Relaxed structures: amorphous SiO2/HfO2 with an oxide layer of 50% Ag and 50% Ta

Each slab has the added oxide between SiO2 below and HfO2 above. Learned potentials melted, quenched and relaxed it. DFT then relaxed only its middle, for up to 12 steps.

A slab (Ag4Hf24O108Si24Ta4), relaxed in r2SCAN:
164
Lattice="10.5 0 0 0 10.5 0 0 0 29" pbc="T T F"
O 8.869 8.301 5.258
O 10.175 5.834 5.379
O 0.759 0.532 5.515
O 6.502 7.397 5.505
O 6.655 10.052 5.508
O 6.299 2.237 5.644
O 0.396 3.266 5.561
O 8.28 4 5.659
O 0.887 8.255 5.82
Si 10.03 7.358 5.946
Si 7.415 8.677 5.902
Si 9.808 4.388 6.053
O 5.803 4.938 6.057
Si 6.811 3.659 6.251
Si 0.844 1.93 6.366
Si 6.358 0.833 6.489
Si 0.954 9.727 6.501
Si 6.037 6.415 6.7
O 2.39 1.992 6.929
O 4.859 0.7 7.205
O 2.43 9.941 7.169
O 4.779 7.23 7.342
O 7.738 0.859 7.388
O 9.678 7.114 7.509
O 7.6 8.695 7.544
O 10.159 9.803 7.523
Si 3.263 0.778 7.639
O 10.222 1.77 7.565
O 9.866 4.404 7.668
O 6.827 3.411 7.847
O 7.197 6.24 7.859
Si 9.21 0.554 8.035
Si 8.287 7.394 8.277
O 2.878 5.903 8.409
O 4.265 3.652 8.666
Si 3.914 7.117 8.685
O 1.456 3.687 8.867
Si 10.417 4.156 9.126
Si 2.884 4.409 9.131
O 3.184 0.746 9.232
Si 5.923 3.438 9.174
O 3.305 8.545 9.236
O 8.924 0.674 9.643
O 8.517 7.407 9.846
O 9.37 3.21 9.902
O 6.751 2.235 10.008
O 10.447 5.528 9.982
O 6.283 4.692 10.1
O 4.75 6.691 10.058
Si 3.18 9.9 10.161
Si 8.348 2.044 10.373
O 2.929 4.381 10.731
Si 9.807 6.825 10.662
O 0.383 7.99 10.714
O 1.785 10.042 11.009
Si 5.56 5.744 11.087
O 4.401 10.106 11.181
O 4.36 2.253 11.775
O 6.686 6.55 11.94
Si 0.917 8.97 11.884
O 8.637 1.958 11.994
Si 3.683 3.712 12
O 4.806 4.875 12.248
O 9.303 6.521 12.166
Si 4.673 0.712 12.371
O 7.916 4.316 12.659
Si 7.931 5.909 12.746
O 10.211 9.697 12.731
Ag 7.967 10.124 12.674
O 1.865 8.155 12.878
O 6.097 0.485 12.982
Ag 0.798 1.315 12.95
O 2.537 3.571 13.113
Si 8.619 2.998 13.301
O 3.453 0.485 13.481
O 10.134 3.32 13.844
O 7.904 6.309 14.318
O 3.131 5.933 14.354
O 7.697 2.41 14.495
Hf 1.495 4.248 14.613
Hf 1.905 7.466 14.714
Ag 9.479 8.885 14.656
O 0.571 6.029 14.823
Ta 3.028 0.854 15.311
O 1.604 2.05 15.253
O 4.645 1.884 15.475
O 2.045 9.557 15.476
Ag 9.842 1.427 15.812
O 6.032 4.651 15.953
Hf 6.42 2.675 16.072
Hf 4.2 5.796 16.057
Ta 7.38 6.484 16.094
O 5.732 7.222 16.053
O 2.745 4.245 16.236
O 3.013 7.442 16.47
O 8.557 7.988 16.497
O 8.289 2.782 17.06
O 3.276 0.41 17.213
O 8.06 5.465 17.585
O 0.516 7.909 17.649
Hf 2.352 9.036 17.618
O 8.106 10.365 17.558
O 0.387 10.362 17.689
O 0.555 5.28 17.817
O 5.98 1.791 17.946
Ta 9.428 9.068 18.041
O 3.979 5.61 18.075
O 0.82 2.754 18.194
Hf 9.527 3.824 18.214
Hf 2.519 4.027 18.257
O 4.103 8.988 18.626
O 6.31 7.671 18.88
Hf 4.222 0.712 19.039
Hf 7.531 1.079 19.041
O 3.496 2.569 18.988
Ta 0.622 6.538 19.238
Hf 0.499 1.11 19.334
O 2.236 7.553 19.345
Hf 7.516 6.291 19.427
Hf 4.415 7.069 19.388
O 9.307 7.622 19.356
O 9.176 2.304 19.486
O 2.241 0.076 19.704
O 9.395 10.248 19.741
O 5.979 0.059 19.842
O 9.407 5.122 19.814
O 1.996 5.102 19.861
O 5.862 5.322 19.875
O 0.586 1.137 21.438
O 4.09 1.133 21.438
O 7.594 1.136 21.442
O 4.092 6.383 21.447
O 7.597 6.385 21.446
O 0.59 6.388 21.45
O 0.593 3.861 21.646
O 4.09 3.856 21.636
O 7.595 3.859 21.641
O 0.594 9.108 21.638
O 4.095 9.106 21.632
O 7.598 9.108 21.636
Hf 2.343 4.974 21.934
Hf 5.842 4.974 21.927
Hf 9.344 4.977 21.935
Hf 2.345 10.223 21.918
Hf 5.846 10.223 21.921
Hf 9.345 10.227 21.924
Hf 0.592 2.385 23.028
Hf 4.09 2.385 23.023
Hf 7.592 2.388 23.028
Hf 0.595 7.641 23.033
Hf 4.096 7.639 23.028
Hf 7.597 7.639 23.029
O 2.34 1.092 23.389
O 5.842 1.092 23.394
O 9.342 1.095 23.399
O 2.345 6.346 23.404
O 5.847 6.343 23.399
O 9.344 6.347 23.408
O 5.846 8.786 23.45
O 2.344 3.534 23.461
O 5.839 3.534 23.451
O 9.342 3.536 23.46
O 2.347 8.789 23.451
O 9.346 8.79 23.456

A slab (Ag4Hf24O108Si24Ta4), relaxed in r2SCAN:
164
Lattice="10.5 0 0 0 10.5 0 0 0 29" pbc="T T F"
O 3.032 5.545 5.197
O 1.016 7.548 5.231
O 3.666 2.724 5.274
O 10.329 9.98 5.422
O 8.821 7.913 5.498
O 6.169 8.656 5.622
O 4.324 0.111 5.658
O 1.853 0.997 5.805
O 9.912 2.078 5.918
O 6.963 6.157 5.862
Si 2.386 6.914 5.879
O 3.54 8.05 5.859
Si 10.304 8.427 5.9
Si 3.625 4.202 5.963
Si 3.38 1.358 6.125
Si 0.332 0.782 6.24
Si 7.364 7.682 6.165
Si 4.714 9.126 6.203
O 5.187 4.408 6.331
O 7.902 3.769 6.35
O 10.488 4.592 6.642
Si 6.7 4.818 6.708
Si 9.413 3.357 6.786
O 2.556 3.998 7.187
O 1.871 6.428 7.362
O 10.494 8.426 7.53
Si 1.29 4.928 7.598
O 3.558 1.579 7.732
O 0.295 0.471 7.844
O 7.48 7.823 7.765
O 4.841 9.188 7.804
O 9.469 2.91 8.346
O 6.757 5.049 8.319
Si 10.331 9.633 8.62
O 4.723 3.605 8.946
Si 4.236 2.013 9.096
O 0.86 4.585 9.138
O 8.84 9.619 9.202
O 5.423 0.891 9.315
Si 7.777 8.369 9.263
Si 5.092 9.777 9.305
Si 5.969 4.406 9.6
Si 10.079 3.619 9.686
O 1.112 9.684 9.696
O 6.374 8.939 9.878
O 2.983 1.587 10.048
O 8.564 7.228 10.09
O 3.71 9.604 10.179
Si 2.382 0.058 10.367
O 6.622 3.247 10.529
O 9.14 4.682 10.473
O 0.178 2.419 10.556
O 5.572 5.62 10.594
Ag 1.882 5.397 10.966
Si 8.937 6.14 11.257
O 1.704 0.484 11.78
Si 0.417 1.48 11.874
O 9.699 0.421 12.06
Si 6.411 2.854 12.111
O 10.241 6.423 12.148
Si 6.049 5.784 12.17
O 7.617 6.201 12.199
O 7.775 2.075 12.42
O 5.141 1.924 12.554
O 6.09 4.291 12.838
Ag 0.499 8.753 12.752
O 5.081 6.848 12.869
Si 8.391 0.694 13.029
O 2.282 5.845 12.973
O 7.536 9.861 13.03
O 0.506 2.461 13.112
O 2.774 8.633 13.09
Ag 5.411 9.321 13.426
Ta 3.373 7.143 13.911
Hf 0.483 5.705 14.138
Si 4.917 1.704 14.196
O 9.38 4.324 14.221
Ag 8.539 8.352 14.198
O 9.005 1.097 14.518
O 4.024 0.418 14.561
O 6.408 1.62 14.789
O 4.19 3.03 14.818
Ta 10.261 2.67 14.909
O 4.208 5.644 15.134
O 9.563 6.712 15.052
O 1.84 6.81 15.232
O 1.165 4.086 15.326
Si 4.823 4.263 15.678
Hf 8.105 5.331 15.74
O 6.917 6.877 15.74
O 3.923 8.136 15.722
O 1.198 1.724 15.757
O 6.388 4.218 15.936
O 6.824 9.565 15.904
Ta 7.477 0.743 16.232
O 9.072 3.034 16.4
Hf 3.337 10.129 16.365
Ta 2.151 2.963 16.915
Hf 3.037 6.372 16.882
O 3.869 4.204 17.073
Hf 6.002 8.023 17.096
O 1.613 9.778 17.214
O 8.951 0.31 17.323
O 3.367 1.53 17.27
O 1.566 5.082 17.612
O 8.721 5.402 17.639
O 6.48 1.211 17.676
O 4.731 9.685 17.677
O 4.876 6.435 17.834
O 0.963 2.668 18.271
Hf 9.672 3.624 18.282
O 2.341 7.513 18.458
O 7.375 7.927 18.497
Hf 4.958 4.711 19.149
Hf 1.345 9.314 19.069
Hf 8.38 0.566 19.25
Hf 4.85 0.808 19.163
O 8.523 2.496 19.206
O 4.933 2.773 19.156
O 10.356 7.523 19.312
Hf 1.319 6.05 19.407
Hf 8.468 6.569 19.365
O 10.084 4.957 19.793
O 3.116 5.075 19.84
O 6.797 5.215 19.767
O 3.049 10.245 19.754
O 10.152 10.224 19.782
O 6.567 10.405 19.849
O 8.397 1.049 21.478
O 1.387 1.053 21.474
O 4.894 1.055 21.469
O 1.383 6.3 21.475
O 4.893 6.3 21.471
O 8.389 6.299 21.474
O 1.388 3.776 21.663
O 4.891 3.779 21.664
O 8.388 3.771 21.664
O 1.392 9.028 21.666
O 4.896 9.03 21.654
O 8.398 9.025 21.666
Hf 3.138 4.896 21.956
Hf 6.642 4.896 21.958
Hf 10.137 4.895 21.956
Hf 3.145 10.147 21.953
Hf 6.648 10.148 21.953
Hf 10.145 10.148 21.964
Hf 4.891 7.565 23.048
Hf 1.39 2.311 23.055
Hf 4.892 2.313 23.053
Hf 8.39 2.311 23.059
Hf 1.389 7.562 23.055
Hf 8.391 7.56 23.056
O 3.146 1.023 23.42
O 6.642 1.024 23.422
O 10.145 1.022 23.435
O 3.139 6.275 23.421
O 6.642 6.274 23.427
O 10.139 6.271 23.427
O 3.139 3.464 23.483
O 6.639 3.465 23.488
O 10.138 3.463 23.484
O 3.145 8.714 23.477
O 6.64 8.715 23.478
O 10.142 8.713 23.491

A slab (Ag4Hf24O108Si24Ta4), relaxed in r2SCAN:
164
Lattice="10.5 0 0 0 10.5 0 0 0 29" pbc="T T F"
O 9.397 2.346 5.161
O 0.727 4.237 5.194
O 8.346 4.826 5.168
O 1.41 1.772 5.63
Si 9.644 3.925 5.562
O 10.32 10.194 5.651
O 3.377 3.662 5.838
O 6.551 6.678 5.774
Si 10.37 1.303 5.947
Si 1.814 3.294 6.041
O 2.364 9.515 6.155
Si 7.235 5.285 6.284
O 6.019 4.172 6.429
O 4.699 8.564 6.38
Si 0.819 9.331 6.606
O 4.219 6.012 6.699
Si 4.443 4.417 6.822
Si 5.361 7.169 6.766
O 0.429 7.787 6.935
O 9.6 4.135 7.149
Si 3.451 9.07 7.284
O 9.992 1.498 7.528
O 1.483 3.366 7.639
O 7.773 5.666 7.794
O 2.749 7.837 8.121
O 0.869 9.965 8.106
O 4.112 3.984 8.346
Si 0.24 4.218 8.268
Si 1.226 7.245 8.283
O 5.928 7.349 8.294
O 4.053 10.207 8.287
O 0.948 5.666 8.379
Si 10.428 0.563 8.781
Si 6.871 6.276 9.011
O 6.426 0.357 9.371
O 9.056 10.437 9.374
Si 4.847 0.071 9.619
O 0.057 3.709 9.79
Si 4.367 4.664 9.832
O 5.871 5.266 9.764
O 1.131 7.544 9.918
O 0.741 1.235 9.974
O 7.734 7.108 10.061
O 3.154 5.703 10.189
Si 7.754 0.194 10.294
O 4.012 1.228 10.352
O 4.846 9.282 10.535
Si 0.666 2.597 10.842
Si 2.195 6.811 10.933
O 7.854 1.61 11.063
O 4.476 3.627 11.076
O 7.704 9.407 11.329
Si 3.708 2.278 11.532
O 2.13 2.707 11.521
Si 7.364 7.811 11.477
O 8 4.254 11.741
O 3.167 7.815 11.721
Si 4.551 8.573 11.927
O 10.079 2.545 12.02
Si 8.457 2.725 12.074
O 5.862 7.627 12.069
O 1.314 6.265 12.182
O 8.292 6.946 12.492
O 4.282 1.686 12.954
Si 7.995 5.368 12.976
O 4.358 9.574 13.148
Ag 9.588 8.873 13.441
O 8.002 2.374 13.575
O 9.325 5.007 13.804
O 6.626 5.334 13.773
Si 1.489 6.337 13.79
Si 4.305 0.405 14.074
Ag 5.34 3.64 14.208
O 1.22 4.802 14.306
O 8.267 10.328 14.36
O 2.937 6.44 14.53
O 0.412 7.391 14.497
O 0.321 1.373 14.87
O 2.975 0.527 14.952
Ta 8.986 1.492 15.004
O 5.57 0.279 15.086
O 3.242 3.229 15.233
Ta 10.076 4.663 15.519
Ag 6.456 6.607 15.549
O 8.959 3.258 15.879
Ta 2.756 4.94 15.886
Hf 1.936 1.87 16.001
Hf 7.126 9.949 16.106
O 8.485 8.423 16.218
O 4.585 5.311 16.324
O 8.921 5.948 16.329
O 1.058 3.66 16.401
Ta 10.244 7.777 16.431
O 8.216 0.918 16.642
O 1.019 6.038 16.55
O 0.585 9.349 16.883
O 0.212 1.588 17.827
O 2.928 1.512 17.892
O 5.92 1.704 17.931
O 2.877 4.35 17.929
O 6.365 6.834 17.934
O 6.36 9.492 17.991
O 3.115 9.505 18.062
O 3.045 6.742 18.213
O 10.082 7.132 18.238
Hf 8.232 5.824 18.3
Hf 1.387 0.012 18.428
Hf 4.724 5.478 18.362
Hf 4.72 0.197 18.482
O 6.872 4.397 18.571
O 9.713 4.472 18.657
Hf 1.162 5.553 18.651
Hf 10.146 2.621 19.476
Hf 6.409 2.707 19.515
Hf 2.97 2.859 19.578
Hf 6.312 8.066 19.598
O 4.658 3.961 19.713
Hf 2.956 8.124 19.673
Ag 9.536 8.867 19.786
O 1.29 3.916 19.858
O 1.268 9.24 19.858
O 8.283 1.891 19.963
O 8.027 6.901 20.004
O 4.745 9.297 19.986
O 1.325 1.412 20.093
O 4.639 1.452 20.103
O 4.831 6.743 20.065
O 1.463 6.668 20.189
O 3.01 2.695 21.752
O 6.51 2.696 21.753
O 10.004 2.698 21.755
O 3.009 7.946 21.764
O 6.51 7.948 21.766
O 10.002 7.95 21.767
O 3.011 0.168 21.95
O 6.512 0.168 21.953
O 10.011 0.17 21.953
O 3.012 5.421 21.956
O 6.513 5.421 21.958
O 10.012 5.423 21.96
Hf 1.261 1.284 22.236
Hf 4.763 1.283 22.236
Hf 8.261 1.286 22.238
Hf 1.261 6.536 22.25
Hf 4.763 6.535 22.249
Hf 8.261 6.539 22.253
Hf 3.012 3.946 23.338
Hf 6.513 3.945 23.341
Hf 10.012 3.947 23.342
Hf 3.011 9.201 23.345
Hf 6.511 9.201 23.347
Hf 10.01 9.203 23.348
O 1.26 2.653 23.706
O 4.761 2.652 23.708
O 8.26 2.653 23.713
O 1.258 7.907 23.72
O 4.76 7.906 23.721
O 8.258 7.907 23.728
O 1.265 5.093 23.773
O 4.762 5.092 23.771
O 8.263 5.094 23.774
O 1.262 10.348 23.767
O 4.76 10.348 23.767
O 8.261 10.35 23.77

A slab (Ag4Hf24O108Si24Ta4), relaxed in r2SCAN:
164
Lattice="10.5 0 0 0 10.5 0 0 0 29" pbc="T T F"
O 6.332 1.3 5.141
O 9.19 0.723 5.162
O 3.861 0.31 5.304
O 1.359 10.039 5.388
O 3.289 8.157 5.568
O 3.444 5.372 5.72
Si 7.74 1.018 5.915
Si 10.483 0.13 6.033
Si 4.929 1.329 5.995
Si 2.856 9.693 5.95
O 4.402 2.863 6.075
Si 3.821 6.833 6.347
O 5.456 6.79 6.364
O 7.414 4.981 6.634
O 1.947 3.514 6.72
Si 3.469 4.04 6.67
O 8.003 7.577 6.73
O 7.447 10.14 6.697
O 0.426 1.409 6.903
O 7.867 2.301 6.902
O 9.841 3.925 6.868
O 9.927 9.384 6.906
Si 6.879 6.454 7.059
Si 0.567 2.962 7.294
Si 8.284 3.799 7.33
Si 8.409 9.022 7.335
O 5.157 0.792 7.528
O 3.045 9.826 7.58
O 3.082 6.84 7.825
O 3.98 4.497 8.175
O 5.314 8.679 8.348
Si 4.472 10.071 8.354
O 6.716 6.516 8.678
O 0.556 2.949 8.912
O 8.104 3.951 8.921
O 8.279 9.181 8.927
Si 3.448 5.793 9.019
Si 5.701 7.516 9.451
O 2.211 5.34 9.921
O 4.295 10.494 9.919
O 4.45 6.654 9.965
O 2.141 1.284 10.274
Si 0.847 2.235 10.317
Si 7.477 4.037 10.421
O 5.924 4.226 10.5
Si 7.924 8.937 10.46
O 6.494 8.218 10.679
O 10.129 1.265 10.774
O 9.077 7.883 10.983
Si 3.151 0.283 11.055
O 7.91 2.616 11.141
O 8.263 5.277 11.207
Ag 0.549 8.818 11.236
O 7.928 10.377 11.153
Si 1.548 4.977 11.35
O 1.077 3.437 11.365
Si 8.687 1.277 11.507
Ag 4.883 2.764 11.493
O 0.301 6.005 11.459
O 2.506 9.408 11.549
Si 9.264 6.395 11.726
O 3.731 1.07 12.398
O 2.602 5.241 12.533
O 8.857 1.172 13.101
O 9.162 6.814 13.273
Ag 2.75 8.736 13.547
O 4.982 5.281 13.6
Si 3.443 4.757 13.84
O 3.626 3.151 13.887
Si 3.27 1.558 13.974
O 0.234 4.036 13.968
O 1.663 1.463 14.16
O 8.694 9.26 14.243
Si 8.415 0.342 14.413
O 7.004 7.256 14.542
Ag 0.786 6.297 14.598
Si 8.58 7.662 14.553
O 7.476 4.128 14.919
Ta 6.312 5.539 14.88
O 7.002 0.81 15.027
O 4.12 0.77 15.082
Ta 0.515 2.753 15.141
O 2.881 5.453 15.16
O 9.455 1.092 15.489
O 3.188 8.302 15.499
O 9.362 7.062 15.796
O 1.014 9.72 16.056
Hf 7.698 2.514 16.242
O 1.75 3.441 16.262
O 5.717 2.8 16.48
O 9.598 3.339 16.506
O 5.524 5.738 16.494
Hf 5.24 0.428 16.746
Ta 2.316 8.653 17.038
O 1.097 6.929 17.105
Hf 2.389 5.256 17.223
Hf 10.102 10.453 17.196
O 8.724 9.074 17.281
O 5.857 9.015 17.417
O 7.299 0.827 17.613
O 3.505 9.996 17.777
Hf 9.735 7.36 17.861
O 3.413 7.086 17.957
O 7.532 7.074 17.976
O 3.846 4.286 18.123
Hf 5.389 7.104 18.07
O 0.309 1.499 18.247
O 7.605 3.262 18.166
O 4.62 1.615 18.265
Ta 5.453 3.468 18.31
Hf 10.133 3.562 18.468
O 0.601 9.138 18.463
O 1.258 4.531 18.638
O 9.339 5.469 18.761
Hf 7.431 9.188 18.931
O 5.988 5.274 19.095
O 8.999 0.061 19.539
Hf 7.618 1.597 19.583
Hf 7.701 6.082 19.745
O 6.12 0.03 19.843
Hf 3.961 0.385 19.826
Hf 0.864 0.288 19.94
O 2.372 1.644 19.949
O 6.122 7.784 19.929
O 8.938 7.864 19.865
O 5.919 2.763 20.089
O 9.275 2.782 20.124
O 2.447 9.594 20.212
O 0.619 1.401 21.715
O 4.115 1.402 21.717
O 7.618 1.402 21.716
O 0.619 6.652 21.719
O 4.116 6.651 21.72
O 7.615 6.653 21.72
O 0.616 3.923 21.908
O 4.117 3.924 21.913
O 7.617 3.924 21.911
O 0.616 9.173 21.91
O 4.12 9.176 21.909
O 7.616 9.173 21.914
Hf 2.366 2.806 22.201
Hf 5.866 2.807 22.201
Hf 9.367 2.806 22.2
Hf 2.368 8.056 22.203
Hf 5.865 8.055 22.206
Hf 9.367 8.056 22.205
Hf 0.617 0.141 23.297
Hf 4.118 0.141 23.298
Hf 7.617 0.139 23.299
Hf 0.617 5.389 23.298
Hf 4.116 5.39 23.302
Hf 7.617 5.39 23.299
O 2.365 1.43 23.673
O 5.868 1.424 23.668
O 9.366 1.426 23.669
O 2.364 4.238 23.727
O 5.868 4.234 23.73
O 9.367 4.236 23.728
O 2.366 6.68 23.676
O 5.864 6.675 23.676
O 9.367 6.677 23.674
O 2.368 9.49 23.726
O 5.866 9.484 23.735
O 9.367 9.486 23.731

A slab (Ag4Hf24O108Si24Ta4), relaxed in r2SCAN:
164
Lattice="10.5 0 0 0 10.5 0 0 0 29" pbc="T T F"
O 3.067 4.83 5.171
O 4.667 7.1 5.239
O 5.625 4.54 5.291
O 2.52 8.545 5.366
O 5.421 1.825 5.551
O 1.335 2.779 5.58
O 0.708 10.421 5.623
Si 4.436 5.567 5.685
O 0.04 7.7 5.701
O 4.965 9.688 5.684
O 9.241 5.176 5.811
O 7.597 3.036 6.05
Si 4.02 8.399 5.975
O 3.071 0.876 6.072
Si 1.106 8.886 6.083
Si 1.522 1.25 6.186
Si 5.995 3.208 6.156
Si 2.011 4.146 6.213
Si 4.64 0.647 6.317
Si 10.241 6.297 6.479
O 1.077 5.396 6.667
Si 8.636 4.002 6.781
O 4.352 5.691 7.306
O 9.753 3.099 7.522
O 2.792 3.655 7.566
O 3.855 8.33 7.605
O 1.115 1.322 7.731
O 5.402 3.393 7.68
O 1.316 8.785 7.71
O 5.012 0.699 7.901
O 7.817 4.798 7.937
O 9.558 6.74 7.898
Si 4.153 4.334 8.165
Ag 7.304 0.878 8.425
Si 10.461 2.067 8.539
Si 2.661 8.774 8.627
Si 8.626 5.834 8.867
O 9.445 0.877 9.071
O 3.144 10.151 9.322
Si 4.601 0.315 9.53
O 3.684 4.642 9.623
O 9.895 5.174 9.626
O 2.537 7.587 9.699
O 0.262 2.82 9.945
O 7.516 6.154 9.998
O 5.794 9.786 10.002
O 8.395 9.613 10.451
Si 9.646 0.138 10.585
O 4.544 1.516 10.597
Si 9.86 3.976 10.697
O 0.618 9.998 10.726
O 8.229 3.7 10.844
O 5.7 4.368 10.986
Si 7.183 4.945 11.104
Si 4.131 4.726 11.162
Si 6.931 9.537 11.189
Si 2.564 7.325 11.307
O 3.746 6.227 11.655
O 9.416 1.165 11.81
O 1.176 6.707 11.766
O 6.884 8.115 11.896
O 2.74 8.82 11.93
O 2.446 0.982 11.952
O 3.439 3.509 11.959
Si 1.668 10.069 12.036
Si 3.784 1.887 12.097
O 10.386 4.492 12.1
O 6.827 0.275 12.226
O 7.204 5.593 12.558
O 9.29 7.003 12.601
Si 0.093 6.003 12.75
Si 7.693 7.108 12.928
Ta 8.179 1.077 13.317
O 0.809 9.948 13.368
O 4.555 1.716 13.479
O 7.58 2.615 13.987
Ag 5.315 3.936 14.082
O 0.555 5.748 14.222
O 7.25 7.486 14.387
O 8.372 10.332 14.618
O 3.39 10.058 15.224
Hf 1.464 9.727 15.252
O 2.358 2.038 15.371
O 9.817 2.757 15.365
O 6.776 4.994 15.395
Hf 4.25 1.343 15.741
O 1.44 7.891 15.752
O 5.823 2.609 16.044
O 9.203 7.597 16.044
Hf 7.881 3.333 16.117
Hf 0.27 6.293 16.15
Ta 7.623 6.52 16.145
Ta 0.867 2.619 16.346
O 9.034 5.083 16.425
O 0.472 0.381 16.486
Hf 7.54 9.784 16.462
O 5.751 0.112 16.66
O 1.49 4.404 16.724
O 6.403 8.006 16.766
Ag 3.823 8.691 16.85
O 7.993 1.315 17.054
O 3.992 1.65 17.772
O 3.994 6.75 17.888
Hf 6.153 1.808 18.03
O 0.361 2.205 18.117
O 7.195 3.578 18.083
O 7.361 6.29 18.082
O 0.773 6.433 18.076
O 8.551 9.472 18.068
Hf 10.066 0.162 18.432
Hf 2.618 5.299 18.506
O 4.225 4.138 18.644
Ta 5.649 7.299 18.622
O 0.762 9.203 19.02
O 5.372 8.933 19.274
Hf 7.722 4.979 19.641
Ag 3.171 9.604 19.583
Hf 3.7 2.526 19.711
O 1.978 3.822 19.669
O 9.233 3.815 19.814
Hf 0.417 7.403 19.762
O 5.585 1.716 19.936
O 9.576 1.08 20.099
Hf 0.317 2.813 20.093
O 5.908 6.126 20.109
O 9.176 6.432 20.139
O 2.159 6.494 20.149
O 2.15 1.292 20.17
O 0.46 4.758 21.808
O 3.958 4.756 21.81
O 7.457 4.757 21.808
O 0.459 10.008 21.806
O 3.958 10.007 21.808
O 7.459 10.007 21.805
O 0.461 2.035 22.001
O 3.96 2.034 22.002
O 7.459 2.034 22.001
O 0.46 7.285 22.002
O 3.959 7.283 22.005
O 7.46 7.284 22.001
Hf 2.209 0.921 22.291
Hf 5.709 0.921 22.29
Hf 9.21 0.922 22.29
Hf 2.208 6.17 22.294
Hf 5.709 6.17 22.293
Hf 9.21 6.171 22.292
Hf 0.46 3.506 23.391
Hf 3.96 3.506 23.392
Hf 7.46 3.506 23.391
Hf 0.46 8.758 23.391
Hf 3.961 8.757 23.392
Hf 7.46 8.757 23.389
O 2.21 2.359 23.816
O 5.71 2.361 23.816
O 9.209 2.359 23.815
O 2.207 4.801 23.768
O 5.709 4.802 23.767
O 9.209 4.8 23.764
O 2.209 7.61 23.817
O 5.711 7.612 23.815
O 9.21 7.61 23.816
O 2.207 10.052 23.765
O 5.71 10.052 23.764
O 9.208 10.051 23.762

A slab (Ag4Hf24O108Si24Ta4), relaxed in r2SCAN:
164
Lattice="10.5 0 0 0 10.5 0 0 0 29" pbc="T T F"
O 4.816 9.271 5.265
O 5.303 1.534 5.392
O 2.946 6.941 5.489
O 7.318 10.379 5.476
O 1.127 8.597 5.579
O 5.71 4.229 5.692
Si 5.718 0.02 5.839
O 1.994 0.681 5.909
O 5.503 6.865 5.973
Si 4.252 7.87 5.981
O 0.053 6.23 6.056
O 3.381 3.003 6.239
O 7.854 5.862 6.191
Si 1.434 7.113 6.174
O 9.991 10.393 6.183
O 0.699 2.908 6.349
Si 5.011 2.874 6.274
Si 1.025 9.971 6.408
Si 8.499 0.38 6.489
O 8.59 2.023 6.466
Si 6.28 5.552 6.48
Si 2.096 2.129 6.665
Si 9.253 5.872 7.024
Si 9.8 2.844 7.196
O 3.852 8.416 7.448
O 5.594 0.103 7.462
O 9.397 4.352 7.562
O 5.571 2.79 7.818
O 1.685 7.072 7.794
O 1.512 9.627 7.938
O 8.112 10.235 7.932
O 6.005 5.307 8.081
O 2.183 1.842 8.269
O 9.069 6.907 8.287
Si 2.499 8.381 8.33
O 10.091 1.973 8.533
Si 6.66 10.375 8.644
Si 5.738 3.947 8.957
O 6.307 8.885 9.197
Si 1.039 2.101 9.367
O 7.232 3.592 9.415
O 1.621 3.534 9.93
O 2.866 5.734 9.872
O 2.905 8.398 9.86
O 6.448 0.904 10.014
O 4.494 3.794 9.952
Si 9.083 6.5 9.952
Si 2.993 4.231 10.444
O 9.046 4.936 10.519
O 7.675 7.086 10.511
Si 6.298 7.921 10.474
O 4.995 6.954 10.622
Si 3.382 7.057 10.632
O 10.432 7.121 10.65
O 0.917 1.17 10.688
Si 8.201 3.546 10.69
O 9.113 2.213 10.858
Si 6.316 1.649 11.529
Si 10.351 1.73 11.81
O 7.049 3.122 11.783
O 6.112 8.848 11.779
O 2.482 7.105 11.965
Si 0.834 7.241 12.032
O 3.046 4.176 12.074
O 4.867 1.997 12.212
O 0.232 3.102 12.507
O 8.611 9.063 12.48
O 7.02 0.657 12.628
O 0.684 8.746 12.604
Si 7.121 9.554 12.787
O 10.12 0.612 12.951
O 0.435 6.078 13.059
Si 9.947 9.528 13.289
Hf 1.332 4.355 13.472
Ta 4.285 3.271 13.642
O 2.501 2.237 13.875
Ag 2.981 0.12 13.958
O 5.717 4.47 14.169
O 6.686 9.144 14.279
O 3.839 8.681 14.495
O 3.054 4.498 14.628
O 9.815 9.102 14.816
Ag 6.522 1.541 15.062
O 0.627 3.816 15.248
O 4.496 2.366 15.318
O 8.067 3.763 15.426
Ag 2.083 7.805 15.355
O 8.054 6.424 15.548
Ta 5.377 8.543 15.494
Ta 6.731 5.076 15.719
Hf 2.453 2.828 15.937
O 5.52 6.753 15.969
O 8.444 1.121 16.058
O 0.832 1.551 16.284
Hf 9.646 2.84 16.268
Hf 9.179 7.868 16.307
O 0.48 6.915 16.486
O 5.066 9.923 16.685
O 7.532 9.121 16.863
O 6.277 4.34 17.417
O 2.486 4.211 17.521
Ta 8.054 0.216 17.71
O 2.97 1.723 17.658
O 10.067 4.222 17.706
O 9.996 9.627 17.655
O 2.607 9.753 17.846
Hf 1.308 5.888 17.99
Hf 1.066 0.581 18.056
O 3.019 6.918 18.142
O 6.52 1.301 18.192
O 9.451 1.696 18.238
Hf 4.477 0.446 18.276
O 8.86 7.237 18.283
Hf 6.136 3.386 19.194
Hf 2.874 3.266 19.289
Hf 2.679 8.415 19.342
O 1.175 2.097 19.417
Hf 9.943 3.271 19.434
Ag 7.09 6.838 19.417
O 0.899 7.33 19.392
Hf 9.784 8.557 19.432
O 4.554 2.11 19.498
O 8.222 9.932 19.61
O 4.57 4.563 19.729
O 4.409 9.612 19.72
O 8.017 3.949 19.77
O 1.107 4.613 19.758
O 0.991 9.825 19.79
O 2.793 1.036 21.372
O 6.289 1.033 21.374
O 9.793 1.032 21.378
O 2.795 6.286 21.38
O 6.291 6.283 21.383
O 9.79 6.282 21.383
O 2.788 3.76 21.575
O 6.289 3.758 21.574
O 9.794 3.755 21.573
O 2.789 9.011 21.578
O 6.292 9.005 21.573
O 9.79 9.007 21.569
Hf 1.04 4.871 21.867
Hf 4.539 4.873 21.868
Hf 8.042 4.872 21.865
Hf 1.039 10.123 21.859
Hf 4.542 10.12 21.86
Hf 8.04 10.121 21.859
Hf 2.79 2.283 22.96
Hf 6.288 2.285 22.958
Hf 9.791 2.286 22.96
Hf 2.79 7.536 22.964
Hf 6.291 7.534 22.965
Hf 9.791 7.538 22.962
O 1.048 0.99 23.332
O 4.542 0.99 23.332
O 8.033 0.993 23.33
O 1.047 6.243 23.336
O 4.541 6.24 23.342
O 8.042 6.242 23.338
O 1.038 3.43 23.393
O 4.536 3.43 23.388
O 8.042 3.432 23.385
O 1.036 8.683 23.387
O 4.542 8.68 23.386
O 8.041 8.684 23.386
